Relaxed crystal structures

K2NaBi (Fm-3m), relaxed in r2SCAN+rVV10:
{"group": "Fm-3m", "cell": {"a": 8.395}, "sites": [["Na", "4a", 0, 0, 0], ["K", "8c", 0.25, 0.25, 0.25], ["Bi", "4b", 0.5, 0.5, 0.5]]}

In2IBr (Fm-3m), relaxed in r2SCAN+rVV10:
{"group": "Fm-3m", "cell": {"a": 8.096}, "sites": [["Br", "4a", 0, 0, 0], ["In", "8c", 0.25, 0.25, 0.25], ["I", "4b", 0.5, 0.5, 0.5]]}
